Relaxed surfaces of Ba3S3MgTe2 (P63/m)

Miller indices refer to the conventional cell with roughly a = 10.2 Å, c = 6.2 Å. A slab's termination, or an adsorbate's site, needn't be the most stable one. Unless it was free, the lattice is the bulk crystal's, which may come from another functional.

A (10-10) slab (12 Ba, 4 Mg, 12 S and 8 Te atoms), relaxed in r2SCAN+rVV10 with the first 12 atoms held:
36
Lattice="6.1881 0 0 0 10.1674 0 0 0 30.714" pbc="T T F"
S 4.641 1.228 13.011
S 1.547 9.001 13.046
Ba 1.547 1.798 13.948
Te 3.251 5.084 13.889
Te 6.032 5.084 13.889
Ba 4.641 8.474 14.009
Ba 1.547 6.777 16.705
Te 0.156 0 16.825
Te 2.938 0 16.825
Ba 4.641 3.285 16.766
S 1.547 3.856 17.703
S 4.641 6.25 17.668
Ba 1.547 1.86 8.039
Te 0.165 5.096 7.978
Te 2.929 5.096 7.978
Ba 4.641 8.218 8.092
S 4.641 1.105 8.83
S 1.547 9.007 8.877
Ba 4.641 3.517 10.85
Mg 1.547 -0.001 10.966
Mg 4.641 0.003 10.958
S 1.547 2.403 10.956
Ba 1.547 6.652 10.971
S 4.641 7.767 11.021
Mg 4.641 5.084 19.748
S 1.547 7.484 19.693
Ba 4.641 8.599 19.743
S 4.641 2.68 19.758
Mg 1.547 5.081 19.756
Ba 1.547 1.567 19.864
S 4.641 6.244 21.837
S 1.547 3.978 21.884
Ba 1.547 7.033 22.622
Ba 4.641 3.224 22.675
Te 3.259 10.155 22.736
Te 6.023 10.155 22.736

A (10-11) slab (18 Ba, 6 Mg, 18 S and 12 Te atoms), relaxed in r2SCAN+rVV10 with the first 26 atoms held:
54
Lattice="10.1674 0 0 5.0837 10.7621 0 0 0 31.9001" pbc="T T F"
Ba 3.492 0.84 12.188
Te 10.167 8.271 12.447
Ba 11.966 5.118 12.963
S 6.25 9.94 13.356
S 9.001 4.38 13.482
Ba 13.453 9.202 13.874
Te 5.084 6.049 14.39
Ba 6.675 2.718 14.65
S 2.395 2.64 14.705
Mg 10.167 2.669 14.684
Te 10.167 10.23 15.234
Ba 8.474 6.947 15.46
S 8.939 0.986 15.867
S 11.395 6.13 16.033
Ba 1.694 0.17 16.441
Te 5.084 7.648 16.666
Mg 10.167 4.448 17.216
S 7.773 4.477 17.195
Ba 3.492 4.398 17.251
Te 5.084 1.067 17.51
Ba 11.966 8.676 18.026
S 11.334 2.736 18.418
S 9.001 7.938 18.545
Ba 8.369 1.998 18.937
Te 5.084 9.607 19.453
Ba 6.675 6.276 19.712
S 9.103 0.87 8.322
Ba 1.816 1.941 8.413
Mg 5.221 9.694 8.897
Te 5.162 2.645 9.243
S 7.514 9.947 9.411
Ba 11.755 10.101 9.731
Te 10.152 6.726 10.135
Ba 8.404 3.373 10.589
S 4.081 8.626 10.664
S 11.24 2.44 11.178
Te 5.069 4.211 11.533
Ba 6.822 7.572 11.473
Mg 10.031 0.302 11.58
S 7.672 0.894 12.164
S 12.663 6.222 19.737
Mg 10.304 6.814 20.32
Te 5.099 2.906 20.367
Ba 8.429 10.307 20.427
S 9.094 4.677 20.722
S 11.17 9.252 21.236
Ba 11.931 3.743 21.311
Te 10.183 0.39 21.765
Ba 13.664 7.777 22.169
S 7.737 7.931 22.49
Te 5.005 4.472 22.657
Mg 10.03 8.184 23.003
Ba 8.352 5.175 23.487
S 11.232 6.246 23.578

A (0001) slab (12 Ba, 4 Mg, 12 S and 8 Te atoms), relaxed in r2SCAN+rVV10 with the first 16 atoms held:
36
Lattice="10.1674 0 0 -5.0837 8.8052 0 0 0 27.8632" pbc="T T F"
Mg 0 0 12.385
S 7.773 0.035 12.385
S 1.228 2.056 12.385
Ba -1.694 3.054 12.385
Ba 3.285 5.811 12.385
S 6.25 6.714 12.385
Ba -1.592 8.745 12.385
Te 5.084 2.935 13.775
Te 0 5.87 14.088
Mg 0 0 15.479
Ba 6.675 0.06 15.479
S -1.167 2.092 15.479
Ba 1.798 2.994 15.479
Ba 6.777 5.751 15.479
S 3.856 6.749 15.479
S -2.689 8.77 15.479
Te 0 5.87 7.991
Mg 0 0 8.987
S 2.354 0.054 9.229
S 8.944 2.012 9.229
S 3.953 6.739 9.229
Ba 1.667 3.04 9.443
Ba -3.284 5.842 9.443
Ba 1.618 8.729 9.443
Te 0 5.87 10.754
Te 5.084 2.935 10.99
Te 0 5.87 16.873
Te 5.084 2.935 17.109
Ba 3.466 0.076 18.42
Ba 8.368 2.963 18.42
Ba 3.417 5.765 18.42
S 1.131 2.066 18.634
S -3.86 6.793 18.634
S 2.729 8.751 18.634
Mg 0 0 18.876
Te 5.084 2.935 19.872

A (20-21) slab (18 Ba, 6 Mg, 18 S and 12 Te atoms), relaxed in r2SCAN+rVV10 with the first 26 atoms held:
54
Lattice="10.1674 0 0 5.0837 15.1888 0 0 0 29.6474" pbc="T T F"
Ba 3.492 1.226 12.182
S 9.001 4.994 12.223
Te 5.084 6.871 12.523
Ba 6.777 12.158 12.828
Ba 8.474 8.073 13.232
Te 10.167 13.36 13.537
S 1.167 0.048 13.838
Ba 6.675 3.817 13.878
Mg 10.167 3.782 13.927
S 2.395 3.761 13.956
S 11.395 7.495 14.045
Te 5.084 9.137 14.135
Ba 13.453 14.714 14.573
Ba 11.966 10.559 15.075
Te 5.084 0.947 15.512
S 8.939 2.59 15.602
S 7.773 6.323 15.692
Mg 10.167 6.303 15.721
Ba 3.492 6.268 15.77
S 9.001 10.036 15.81
Te 5.084 11.913 16.11
Ba 1.694 2.011 16.416
Ba 8.474 13.116 16.819
Te 5.084 3.213 17.125
S 11.334 5.09 17.425
Ba 6.675 8.859 17.465
Ba 1.774 0.857 8.266
S 14.134 15.076 8.556
Te 5.083 1.818 8.866
Mg 5.138 13.424 9.755
Ba 8.277 3.003 9.895
S 7.422 13.843 10.167
Te 4.997 4.133 10.402
Ba 11.727 14.109 10.4
S 1.038 2.419 10.617
Ba 1.909 5.493 11.635
Mg 10.065 0.481 11.775
S 14.204 13.017 11.79
Te 10.146 11.129 11.875
S 7.684 1.226 12.145
S 12.65 8.858 17.502
Te 5.105 14.144 17.773
Mg 10.27 9.603 17.872
S 11.214 12.256 17.857
Ba 8.258 4.591 18.013
S 9.13 7.666 19.03
Te 5.171 5.951 19.246
Ba 13.691 11.165 19.247
S 7.829 11.43 19.48
Ba 12.058 7.082 19.752
Mg 10.113 11.849 19.892
Te 5.084 8.266 20.781
S 11.284 10.197 21.092
Ba 8.393 9.227 21.382
